Relaxed surfaces of HgBe4Te5 (I-4)

Miller indices refer to the conventional cell with roughly a = 9.2 Å, c = 5.8 Å. A slab's termination, or an adsorbate's site, needn't be the most stable one. Unless it was free, the lattice is the bulk crystal's, which may come from another functional.

A (120) slab (20 Be, 5 Hg and 25 Te atoms), relaxed in r2SCAN+rVV10:
50
Lattice="5.8247 0 0 0 20.4672 0 0 0 22.8438" pbc="T T F"
Te 1.781 0.095 6.898
Te 1.282 11.987 7.133
Te 1.2 16.685 7.193
Te 1.454 4.101 7.313
Te 1.526 8.122 7.293
Hg 2.553 14.354 7.697
Be 2.631 2.109 7.816
Be 2.581 18.515 7.8
Be 2.622 6.099 7.914
Be 2.6 10.152 7.857
Te 4.619 6.163 9.184
Hg 0.221 20.461 9.23
Be 0.075 4.09 9.342
Be 0.082 8.239 9.272
Be 0.131 12.206 9.292
Te 4.33 2.215 9.445
Te 4.448 10.22 9.362
Be 0.109 16.407 9.369
Te 4.303 18.265 9.425
Te 4.673 14.309 9.481
Te 1.71 12.306 11.212
Be 2.99 10.229 11.349
Be 3.048 14.365 11.331
Hg 2.954 6.14 11.422
Te 1.337 8.397 11.387
Te 1.558 16.374 11.422
Be 2.99 2.051 11.495
Te 1.337 3.883 11.457
Be 3.048 18.383 11.512
Te 1.71 20.442 11.631
Te 4.33 10.066 13.398
Te 4.303 14.483 13.418
Te 4.673 18.438 13.363
Te 4.448 2.06 13.482
Be 0.075 8.191 13.502
Be 0.109 16.341 13.475
Be 0.131 0.074 13.551
Be 0.082 4.041 13.572
Hg 0.221 12.286 13.614
Te 4.619 6.117 13.66
Be 2.622 6.181 14.929
Be 2.6 2.129 14.986
Be 2.631 10.171 15.028
Be 2.581 14.233 15.044
Hg 2.553 18.393 15.147
Te 1.454 8.179 15.531
Te 1.526 4.158 15.55
Te 1.282 0.293 15.711
Te 1.2 16.063 15.651
Te 1.781 12.186 15.946

A (312) slab (20 Be, 5 Hg and 25 Te atoms), relaxed in r2SCAN+rVV10 with the first 10 atoms held:
50
Lattice="7.0974 0 0 2.3171 16.7458 0 0 0 22.9357" pbc="T T F"
Te 2.239 9.085 11.236
Be 4.675 3.374 11.427
Be 7.108 10.087 11.433
Te 4.94 15.816 11.416
Hg 0 0 11.458
Te 7.053 2.782 11.481
Be 2.316 6.645 11.467
Te 7.061 12.559 11.458
Be 4.73 13.386 11.506
Te 4.597 5.808 11.7
Te 4.598 5.707 6.891
Te 7.487 12.465 7.164
Te 4.696 16.31 7.206
Te 2.463 9.168 7.279
Te 7.094 2.619 7.392
Hg 5.075 13.643 7.722
Be 2.731 6.843 7.811
Be 0.246 0.313 7.895
Be 4.954 3.563 7.86
Be 7.494 10.213 7.867
Te 8.113 15.789 9.152
Be 3.551 0.024 9.311
Hg 5.78 6.621 9.272
Be 3.486 10.056 9.334
Te 3.529 2.5 9.448
Be 1.192 3.338 9.41
Te 1.364 5.758 9.417
Te 5.861 9.425 9.406
Be 8.225 13.311 9.354
Te 3.411 12.49 9.619
Te 3.443 2.402 13.313
Te 6.049 9.147 13.409
Be 1.195 3.357 13.542
Te 1.143 5.864 13.532
Te 3.448 12.76 13.51
Be 5.837 16.714 13.546
Be 5.908 6.714 13.615
Be 8.169 13.412 13.551
Hg 3.351 9.955 13.665
Te 8.113 15.854 13.752
Be 0.378 0.177 15.04
Be 5.018 13.652 15.022
Be 2.547 7.025 15.1
Be 7.322 10.236 15.076
Hg 5.069 3.654 15.176
Te 7.069 12.556 15.578
Te 4.771 15.94 15.616
Te 0.388 2.463 15.675
Te 4.736 6.313 15.74
Te 2.103 9.16 16.049

A (130) slab (32 Be, 8 Hg and 40 Te atoms), relaxed in r2SCAN+rVV10 with the first 26 atoms held:
80
Lattice="11.6495 0 0 2.9124 14.4725 0 0 0 25.838" pbc="T T F"
Be 2.924 13.953 11.168
Be 8.749 13.953 11.168
Te 4.369 1.447 11.472
Te 10.193 1.447 11.472
Be 5.837 3.414 11.775
Be 11.661 3.414 11.775
Te 4.556 5.452 12.244
Te 10.381 5.452 12.244
Be 5.813 7.54 12.399
Be 11.638 7.54 12.399
Te 4.181 9.358 12.582
Te 10.006 9.358 12.582
Hg 5.825 11.578 12.919
Hg 11.649 11.578 12.919
Te 4.181 13.798 13.256
Te 10.006 13.798 13.256
Be 2.901 1.144 13.439
Be 8.725 1.144 13.439
Te 1.644 3.231 13.594
Te 7.469 3.231 13.594
Be 2.924 5.269 14.063
Be 8.749 5.269 14.063
Te 1.456 7.236 14.366
Te 7.281 7.236 14.366
Be 2.924 9.203 14.67
Be 8.749 9.203 14.67
Te 4.116 2.097 7.327
Te 9.691 2.369 7.311
Te 4.568 6.159 7.546
Te 10.375 6.245 7.591
Hg 11.582 0.616 7.791
Be 5.272 3.932 8.1
Be 11.154 4.098 8.189
Te 4.281 10.052 8.48
Te 10.138 10.147 8.525
Be 5.464 7.991 8.729
Be 11.283 8.088 8.772
Te 10.172 14.125 9.175
Be 3.084 1.762 9.382
Be 5.556 11.808 9.359
Be 11.273 12.056 9.431
Te 4.678 14.055 9.4
Be 8.619 1.638 9.498
Te 1.279 3.55 9.701
Te 7.077 3.566 9.696
Hg 3.057 5.747 9.861
Hg 8.832 5.727 9.908
Te 7.158 7.948 10.379
Te 12.994 7.947 10.389
Be 2.903 9.825 10.519
Be 8.758 9.796 10.514
Te 7.487 11.875 10.707
Te 13.306 11.924 10.674
Te 7.492 11.286 15.128
Te 13.302 11.228 15.167
Be 2.901 13.323 15.316
Be 8.76 13.367 15.327
Te 10.073 0.72 15.454
Te 4.253 0.751 15.454
Hg 11.74 2.951 15.924
Hg 5.972 2.943 15.982
Te 4.191 5.139 16.136
Te 9.988 5.113 16.144
Be 11.527 7.049 16.34
Te 4.685 9.097 16.436
Be 11.266 11.109 16.412
Be 6 6.914 16.457
Be 5.562 11.34 16.473
Te 10.167 9.035 16.663
Be 8.369 0.625 17.093
Be 2.552 0.662 17.082
Te 10.138 13.024 17.315
Te 4.28 13.088 17.356
Be 2.417 4.622 17.656
Be 8.182 4.713 17.736
Hg 2.837 8.094 18.046
Te 1.63 2.484 18.262
Te 7.487 2.476 18.278
Te 12.598 6.343 18.533
Te 7.028 6.551 18.511

A (211) slab (16 Be, 4 Hg and 20 Te atoms), relaxed in r2SCAN+rVV10 with the first 15 atoms held:
40
Lattice="7.0974 0 0 3.5121 10.2652 0 0 0 27.1226" pbc="T T F"
Be 7.12 0.84 11.198
Te 2.354 0.021 11.316
Te 8.141 6.838 11.794
Be 5.913 7.858 11.786
Be 8.218 4.494 12.508
Te 3.402 3.719 12.903
Be 3.479 1.28 13.123
Te 5.858 0.711 13.294
Hg 9.414 8.246 13.828
Te 4.94 7.327 13.972
Be 4.73 4.963 14.547
Te 7.061 4.144 14.666
Te 2.239 0.696 15.143
Be 7.108 1.716 15.135
Be 5.828 8.616 15.857
Te 6.423 9.284 7.024
Hg 3.96 9.832 7.762
Te 8.403 6.118 7.862
Te 3.426 2.701 8.161
Be 6.349 7.233 8.263
Be 1.555 3.948 8.862
Be 3.401 0.459 9.08
Te 9.18 9.867 9.616
Be 9.358 7.351 9.77
Te 4.678 6.805 9.917
Hg 4.539 3.976 10.391
Te 7.261 3.202 10.625
Te 8.117 7.842 16.224
Te 3.472 4.767 16.632
Be 8.167 5.429 16.558
Te 6.062 1.128 17.229
Hg 3.425 2.04 17.432
Be 5.085 5.897 17.983
Te 4.673 8.265 18.008
Be 9.364 9.024 18.015
Be 7.321 2.536 18.651
Te 7.115 4.925 18.706
Be 6.221 9.659 19.345
Te 2.092 1.673 19.819
Te 8.274 8.919 20.069
